Relaxed crystal structures

ZnGeN2 (P-4m2), relaxed in HSEsol:
{"group": "P-4m2", "cell": {"a": 3.089, "c": 4.625}, "sites": [["Zn", "1a", 0, 0, 0], ["Ge", "1c", 0.5, 0.5, 0.5], ["N", "2g", 0, 0.5, 0.2749]]}

ZnGaGeN3 (Cm), relaxed in r2SCAN:
{"group": "Im", "cell": {"a": 9.536, "b": 3.15, "c": 4.539, "beta": 90.03}, "sites": [["Zn", "2a", 0, 0, 0], ["Ga", "2a", 0.336, 0, -0.0013], ["Ge", "2a", 0.6665, 0, -0.0116], ["N", "2a", 0.5048, 0, 0.7729], ["N", "2a", 0.8233, 0, 0.7458], ["N", "2a", 0.1745, 0, 0.7258]]}

Zn2GeON2 (I-4m2), relaxed in r2SCAN:
{"group": "I-4m2", "cell": {"a": 3.129, "c": 14.016}, "sites": [["Ge", "2a", 0, 0, 0], ["Zn", "4e", 0, 0, 0.3353], ["N", "4f", 0, 0.5, 0.0747], ["O", "2d", 0, 0.5, 0.75]]}
